Relaxed surfaces of B5Zr8N4As (P63/mmc)

Miller indices refer to the conventional cell with roughly a = 3.3 Å, c = 48.9 Å. A slab's termination, or an adsorbate's site, needn't be the most stable one. Unless it was free, the lattice is the bulk crystal's, which may come from another functional.

A (0001) slab (4 As, 20 B, 16 N and 32 Zr atoms), relaxed in r2SCAN:
72
Lattice="3.2755 0 0 0 5.6734 0 0 0 63.6425" pbc="T T F"
As 0 5.606 7.459
Zr 1.638 0.989 9.427
Zr 0 3.806 9.449
N 1.638 4.761 10.628
N 0 1.873 10.667
Zr 0 0.005 12.034
Zr 1.638 2.832 12.031
B 1.638 0.949 13.732
B 0 3.781 13.733
B 0 1.895 13.828
B 1.638 4.725 13.822
Zr 0 0.002 15.498
Zr 1.638 2.834 15.502
N 1.638 0.945 16.874
N 0 3.783 16.875
Zr 0 1.891 18.223
Zr 1.638 4.728 18.223
B 1.638 2.837 19.66
B 0 5.673 19.66
Zr 1.638 0.945 21.095
Zr 0 3.782 21.095
N 0 1.891 22.445
N 1.638 4.728 22.446
Zr 1.638 2.835 23.821
Zr 0 5.672 23.821
B 1.638 0.944 25.493
B 0 3.781 25.493
B 0 1.891 25.585
B 1.638 4.727 25.585
Zr 1.638 2.835 27.302
Zr 0 5.671 27.302
N 1.638 0.944 28.655
N 0 3.781 28.655
Zr 0 1.891 29.862
Zr 1.638 4.727 29.862
As 1.638 2.836 31.821
As 0 5.672 31.821
Zr 0 1.89 33.78
Zr 1.638 4.727 33.78
N 1.638 0.944 34.988
N 0 3.781 34.988
Zr 1.638 2.835 36.341
Zr 0 5.672 36.341
B 1.638 0.944 38.149
B 0 1.891 38.057
B 0 3.781 38.149
B 1.638 4.727 38.057
Zr 1.638 2.835 39.822
Zr 0 5.672 39.822
N 0 1.891 41.197
N 1.638 4.727 41.197
Zr 1.638 0.945 42.547
Zr 0 3.782 42.548
B 0 0 43.983
B 1.638 2.836 43.983
Zr 0 1.892 45.42
Zr 1.638 4.728 45.42
N 1.638 0.946 46.767
N 0 3.781 46.769
Zr 1.638 2.839 48.144
Zr 0 5.671 48.141
B 0 1.889 49.82
B 1.638 4.732 49.815
B 1.638 0.944 49.909
B 0 3.785 49.911
Zr 1.638 2.842 51.609
Zr 0 5.669 51.612
N 0 1.924 53.015
N 1.638 4.71 52.976
Zr 1.638 0.969 54.193
Zr 0 3.826 54.215
As 1.638 2.769 56.183

A (0001) slab with AsB4N4Zr8 beyond the crystal's formula (3 As, 14 B, 12 N and 24 Zr atoms), relaxed in r2SCAN:
53
Lattice="3.2755 0 0 -1.6378 2.8367 0 0 0 85.1041" pbc="T T F"
Zr 1.638 0.946 7.658
N 0 1.891 8.799
Zr 0 0 10.199
B 1.638 0.946 11.919
B 0 1.891 11.956
Zr 0 0 13.685
N 1.638 0.946 15.052
Zr 0 1.891 16.256
As 0 0 18.219
Zr 0 1.891 20.179
N 1.638 0.946 21.388
Zr 0 0 22.744
B 0 1.891 24.461
B 1.638 0.946 24.55
Zr 0 0 26.227
N 0 1.891 27.602
Zr 1.638 0.946 28.95
B 0 0 30.387
Zr 0 1.891 31.822
N 1.638 0.946 33.174
Zr 0 0 34.548
B 0 1.891 36.223
B 1.638 0.946 36.314
Zr 0 0 38.031
N 0 1.891 39.384
Zr 1.638 0.946 40.595
As 0 0 42.552
Zr 1.638 0.946 44.51
N 0 1.891 45.72
Zr 0 0 47.073
B 1.638 0.946 48.79
B 0 1.891 48.881
Zr 0 0 50.556
N 1.638 0.946 51.93
Zr 0 1.891 53.282
B 0 0 54.717
Zr 1.638 0.946 56.154
N 0 1.891 57.502
Zr 0 0 58.877
B 1.638 0.946 60.554
B 0 1.891 60.643
Zr 0 0 62.36
N 1.638 0.946 63.716
Zr 0 1.891 64.925
As 0 0 66.886
Zr 0 1.891 68.848
N 1.638 0.946 70.052
Zr 0 0 71.419
B 0 1.891 73.148
B 1.638 0.946 73.185
Zr 0 0 74.905
N 0 1.891 76.305
Zr 1.638 0.946 77.446

A (0001) slab with AsB4N2Zr6 beyond the crystal's formula (3 As, 14 B, 10 N and 22 Zr atoms), relaxed in r2SCAN:
49
Lattice="3.2755 0 0 -1.6378 2.8367 0 0 0 79.6492" pbc="T T F"
Zr 0 0 7.565
B 1.638 0.946 9.194
B 0 1.891 9.212
Zr 0 0 10.97
N 1.638 0.946 12.344
Zr 0 1.891 13.539
As 0 0 15.491
Zr 0 1.891 17.456
N 1.638 0.946 18.663
Zr 0 0 20.016
B 0 1.891 21.736
B 1.638 0.946 21.825
Zr 0 0 23.502
N 0 1.891 24.875
Zr 1.638 0.946 26.225
B 0 0 27.661
Zr 0 1.891 29.095
N 1.638 0.946 30.447
Zr 0 0 31.821
B 0 1.891 33.496
B 1.638 0.946 33.587
Zr 0 0 35.304
N 0 1.891 36.657
Zr 1.638 0.946 37.867
As 0 0 39.825
Zr 1.638 0.946 41.782
N 0 1.891 42.992
Zr 0 0 44.346
B 1.638 0.946 46.063
B 0 1.891 46.153
Zr 0 0 47.829
N 1.638 0.946 49.202
Zr 0 1.891 50.554
B 0 0 51.988
Zr 1.638 0.946 53.424
N 0 1.891 54.774
Zr 0 0 56.148
B 1.638 0.946 57.824
B 0 1.891 57.913
Zr 0 0 59.633
N 1.638 0.946 60.986
Zr 0 1.891 62.193
As 0 0 64.158
Zr 0 1.891 66.111
N 1.638 0.946 67.305
Zr 0 0 68.679
B 0 1.891 70.437
B 1.638 0.946 70.455
Zr 0 0 72.084
